Relaxed structures: P6/mmm TiB2(0001) on Fm-3m Au(111)

12 cells of TiB2(0001) on 13 of Au(111), with [01-10] along [3-41]; the film is strained by +0.0% and +0.0% in the plane and +0.1% along its normal. The learned potential PET-MAD placed the film on the substrate, for up to three pairs of terminations. DFT then relaxed up to 6 Å on each side of the interface, with the rest of the substrate held and the rest of the film rigid, and the same atoms of each slab alone.

The interface (65 Au, 96 B and 48 Ti atoms), relaxed in r2SCAN+rVV10:
209
Lattice="-2.9074 10.0714 0 -7.2684 -7.5535 0 0 0 38.4" pbc="T T F"
Au -7.267 -5.878 7.683
Au -5.813 -3.36 7.683
Au -7.267 -0.842 7.683
Au -4.359 -0.842 7.683
Au -1.452 -0.842 7.683
Au -8.721 1.676 7.683
Au -5.813 1.676 7.683
Au -2.906 1.676 7.683
Au -7.267 4.194 7.683
Au -4.359 4.194 7.683
Au -1.452 4.194 7.683
Au -5.813 6.711 7.683
Au -2.906 6.711 7.683
Au -5.814 -5.04 10.111
Au -7.268 -2.522 10.111
Au -4.361 -2.522 10.111
Au -8.722 -0.004 10.111
Au -5.814 -0.004 10.111
Au -2.907 -0.004 10.111
Au -7.268 2.514 10.111
Au -4.361 2.514 10.111
Au -1.454 2.514 10.111
Au -5.814 5.032 10.111
Au -2.907 5.032 10.111
Au -4.361 7.549 10.111
Au -2.907 10.067 10.111
Au -7.268 -4.196 12.482
Au -4.361 -4.196 12.482
Au -8.722 -1.679 12.482
Au -5.815 -1.679 12.482
Au -2.907 -1.679 12.482
Au -7.268 0.839 12.482
Au -4.361 0.839 12.482
Au -1.454 0.839 12.482
Au -8.722 3.357 12.482
Au -5.815 3.357 12.482
Au -2.907 3.357 12.482
Au -4.361 5.875 12.482
Au -2.907 8.393 12.482
Au -7.236 -5.959 14.787
Au -2.959 1.691 14.77
Au -1.363 4.259 14.782
Au -5.747 -3.389 14.864
Au -1.476 -0.871 14.866
Au -7.198 -0.837 14.938
Au -4.353 -0.833 14.88
Au -8.714 1.642 14.923
Au -5.801 1.72 14.928
Au -7.265 4.178 14.881
Au -4.329 4.248 14.856
Au -5.788 6.705 14.881
Au -2.859 6.718 14.881
Au -1.473 2.523 16.978
Au -3.184 0.479 17.348
Au -2.294 5.069 17.349
Au -6.126 -5.55 17.375
Au -6.71 -2.756 17.414
Au -3.999 -2.193 17.366
Au -0.482 -0.377 17.424
Au -5.867 0.049 17.381
Au -8.645 0.076 17.373
Au -7.227 2.466 17.375
Au -4.379 3.14 17.415
Au -6.289 5.184 17.371
Au -4.255 7.058 17.366
Ti -5.781 -4.148 19.597
Ti -8.017 -2.03 19.607
Ti -5.105 -1.248 19.623
Ti -2.171 -0.436 19.606
Ti -7.27 0.864 19.626
Ti -4.39 1.656 19.595
Ti -1.449 2.544 19.571
Ti -9.402 2.96 19.608
Ti -6.527 3.788 19.62
Ti -3.677 4.657 19.59
Ti -5.814 6.735 19.631
Ti -2.909 7.6 19.619
B -7.021 -5.426 21.13
B -7.514 -3.748 21.12
B -3.875 0.017 21.145
B -0.964 0.864 21.123
B -2.663 1.278 21.126
B -3.153 2.957 21.117
B -4.842 3.373 21.149
B -8.232 4.225 21.147
B -1.945 4.221 21.125
B -2.43 5.901 21.143
B -4.605 -2.913 21.157
B -6.306 -2.494 21.154
B -3.393 -1.658 21.157
B -6.789 -0.816 21.154
B -8.485 -0.391 21.164
B -5.574 0.436 21.163
B -8.962 1.288 21.154
B -6.053 2.117 21.153
B -7.746 2.544 21.165
B -5.33 5.056 21.156
B -7.023 5.477 21.158
B -4.12 6.32 21.156
B -4.601 7.996 21.158
B -3.387 9.262 21.157
Ti -1.454 2.542 22.743
Ti -5.818 -4.173 22.759
Ti -8 -2.076 22.76
Ti -5.089 -1.237 22.766
Ti -2.179 -0.394 22.759
Ti -7.268 0.863 22.768
Ti -4.356 1.7 22.758
Ti -9.449 2.966 22.76
Ti -6.539 3.8 22.765
Ti -3.633 4.636 22.757
Ti -5.814 6.737 22.767
Ti -2.908 7.578 22.765
B -7.026 -5.432 24.367
B -7.511 -3.753 24.367
B -4.603 -2.914 24.367
B -6.299 -2.494 24.367
B -3.392 -1.655 24.367
B -6.784 -0.816 24.367
B -8.48 -0.396 24.367
B -3.876 0.024 24.367
B -5.572 0.443 24.367
B -0.969 0.863 24.367
B -8.964 1.282 24.367
B -2.665 1.282 24.367
B -6.057 2.122 24.367
B -7.753 2.541 24.367
B -3.15 2.961 24.367
B -4.845 3.381 24.367
B -8.237 4.22 24.367
B -1.938 4.22 24.367
B -5.33 5.059 24.367
B -7.026 5.479 24.367
B -2.423 5.899 24.367
B -4.119 6.318 24.367
B -4.603 7.997 24.367
B -3.392 9.256 24.367
Ti -5.814 -4.173 25.978
Ti -7.995 -2.075 25.978
Ti -5.088 -1.235 25.978
Ti -2.18 -0.396 25.978
Ti -7.268 0.863 25.978
Ti -4.361 1.702 25.978
Ti -1.454 2.541 25.978
Ti -9.449 2.961 25.978
Ti -6.541 3.8 25.978
Ti -3.634 4.64 25.978
Ti -5.814 6.738 25.978
Ti -2.907 7.577 25.978
B -7.026 -5.432 27.579
B -7.511 -3.754 27.579
B -4.603 -2.915 27.579
B -6.299 -2.495 27.579
B -3.392 -1.656 27.579
B -6.784 -0.817 27.579
B -8.48 -0.397 27.579
B -3.876 0.023 27.579
B -5.572 0.443 27.579
B -0.969 0.862 27.579
B -8.964 1.282 27.579
B -2.665 1.282 27.579
B -6.057 2.121 27.579
B -7.753 2.541 27.579
B -3.15 2.96 27.579
B -4.845 3.38 27.579
B -8.237 4.219 27.579
B -1.938 4.219 27.579
B -5.33 5.058 27.579
B -7.026 5.478 27.579
B -2.423 5.898 27.579
B -4.119 6.318 27.579
B -4.603 7.996 27.579
B -3.392 9.255 27.579
Ti -5.816 -4.175 29.216
Ti -7.997 -2.077 29.216
Ti -5.089 -1.237 29.216
Ti -2.182 -0.398 29.216
Ti -7.27 0.861 29.216
Ti -4.362 1.7 29.216
Ti -1.455 2.539 29.216
Ti -9.45 2.959 29.216
Ti -6.543 3.798 29.216
Ti -3.635 4.638 29.216
Ti -5.816 6.736 29.216
Ti -2.909 7.575 29.216
B -7.027 -5.433 30.714
B -7.513 -3.756 30.712
B -4.605 -2.917 30.712
B -6.3 -2.495 30.714
B -3.393 -1.656 30.714
B -6.786 -0.818 30.712
B -8.481 -0.397 30.714
B -3.878 0.021 30.712
B -5.573 0.442 30.714
B -0.971 0.86 30.712
B -8.966 1.28 30.712
B -2.666 1.281 30.714
B -6.059 2.119 30.712
B -7.754 2.54 30.714
B -3.152 2.958 30.712
B -4.846 3.38 30.714
B -8.239 4.217 30.712
B -1.939 4.219 30.714
B -5.332 5.057 30.712
B -7.027 5.478 30.714
B -2.425 5.896 30.712
B -4.12 6.317 30.714
B -4.605 7.994 30.712
B -3.393 9.254 30.714

The strained slab of P6/mmm TiB2(0001) alone (96 B and 48 Ti atoms), relaxed in r2SCAN+rVV10:
144
Lattice="-2.9074 10.0714 0 -7.2684 -7.5535 0 0 0 25.6" pbc="T T F"
Ti -5.805 -4.172 7.266
Ti -7.985 -2.074 7.266
Ti -5.078 -1.234 7.266
Ti -2.17 -0.395 7.266
Ti -7.258 0.864 7.266
Ti -4.351 1.703 7.266
Ti -1.443 2.542 7.266
Ti -9.439 2.962 7.266
Ti -6.531 3.801 7.266
Ti -3.624 4.641 7.266
Ti -5.804 6.739 7.266
Ti -2.897 7.578 7.266
B -7.016 -5.431 8.798
B -7.501 -3.752 8.798
B -4.593 -2.913 8.798
B -6.289 -2.493 8.798
B -3.382 -1.654 8.798
B -6.774 -0.815 8.798
B -8.47 -0.395 8.798
B -3.866 0.025 8.798
B -5.562 0.444 8.798
B -0.959 0.864 8.798
B -8.954 1.284 8.798
B -2.655 1.283 8.798
B -6.047 2.123 8.798
B -7.743 2.542 8.798
B -3.14 2.962 8.798
B -4.835 3.382 8.798
B -8.228 4.221 8.798
B -1.928 4.221 8.798
B -5.32 5.06 8.798
B -7.016 5.48 8.798
B -2.413 5.9 8.798
B -4.109 6.319 8.798
B -4.593 7.998 8.798
B -3.382 9.257 8.798
Ti -5.804 -4.172 10.416
Ti -7.985 -2.074 10.416
Ti -5.078 -1.234 10.416
Ti -2.17 -0.395 10.416
Ti -7.258 0.864 10.416
Ti -4.351 1.703 10.416
Ti -1.443 2.542 10.416
Ti -9.439 2.962 10.416
Ti -6.531 3.801 10.416
Ti -3.624 4.641 10.416
Ti -5.804 6.739 10.416
Ti -2.897 7.578 10.416
B -7.016 -5.431 12.024
B -7.5 -3.752 12.024
B -4.593 -2.913 12.024
B -6.289 -2.493 12.024
B -3.382 -1.654 12.024
B -6.774 -0.815 12.024
B -8.47 -0.395 12.024
B -3.866 0.025 12.024
B -5.562 0.444 12.024
B -0.959 0.864 12.024
B -8.954 1.283 12.024
B -2.655 1.283 12.024
B -6.047 2.123 12.024
B -7.743 2.542 12.024
B -3.139 2.962 12.024
B -4.835 3.382 12.024
B -8.227 4.221 12.024
B -1.928 4.221 12.024
B -5.32 5.06 12.024
B -7.016 5.48 12.024
B -2.413 5.9 12.024
B -4.109 6.319 12.024
B -4.593 7.998 12.024
B -3.382 9.257 12.024
Ti -5.804 -4.172 13.635
Ti -7.985 -2.074 13.635
Ti -5.078 -1.234 13.635
Ti -2.17 -0.395 13.635
Ti -7.258 0.864 13.635
Ti -4.351 1.703 13.635
Ti -1.443 2.542 13.635
Ti -9.439 2.962 13.635
Ti -6.531 3.801 13.635
Ti -3.624 4.641 13.635
Ti -5.804 6.739 13.635
Ti -2.897 7.578 13.635
B -7.016 -5.431 15.235
B -7.501 -3.753 15.235
B -4.593 -2.914 15.235
B -6.289 -2.494 15.235
B -3.382 -1.655 15.235
B -6.774 -0.816 15.235
B -8.47 -0.396 15.235
B -3.866 0.024 15.235
B -5.562 0.444 15.235
B -0.959 0.863 15.235
B -8.954 1.283 15.235
B -2.655 1.283 15.235
B -6.047 2.122 15.235
B -7.743 2.542 15.235
B -3.139 2.961 15.235
B -4.835 3.381 15.235
B -8.227 4.22 15.235
B -1.928 4.22 15.235
B -5.32 5.059 15.235
B -7.016 5.479 15.235
B -2.413 5.899 15.235
B -4.109 6.319 15.235
B -4.593 7.997 15.235
B -3.382 9.256 15.235
Ti -5.806 -4.174 16.873
Ti -7.987 -2.076 16.873
Ti -5.079 -1.236 16.873
Ti -2.172 -0.397 16.873
Ti -7.26 0.862 16.873
Ti -4.352 1.701 16.873
Ti -1.445 2.54 16.873
Ti -9.44 2.96 16.873
Ti -6.533 3.799 16.873
Ti -3.625 4.639 16.873
Ti -5.806 6.737 16.873
Ti -2.899 7.576 16.873
B -7.017 -5.432 18.37
B -7.503 -3.755 18.369
B -4.595 -2.916 18.369
B -6.29 -2.494 18.37
B -3.383 -1.655 18.37
B -6.776 -0.817 18.369
B -8.471 -0.396 18.37
B -3.869 0.022 18.369
B -5.563 0.443 18.37
B -0.961 0.861 18.369
B -8.956 1.281 18.369
B -2.656 1.282 18.37
B -6.049 2.12 18.369
B -7.744 2.541 18.37
B -3.142 2.959 18.369
B -4.837 3.381 18.37
B -8.229 4.218 18.369
B -1.929 4.22 18.37
B -5.322 5.058 18.369
B -7.017 5.479 18.37
B -2.415 5.897 18.369
B -4.11 6.318 18.37
B -4.595 7.995 18.369
B -3.383 9.255 18.37
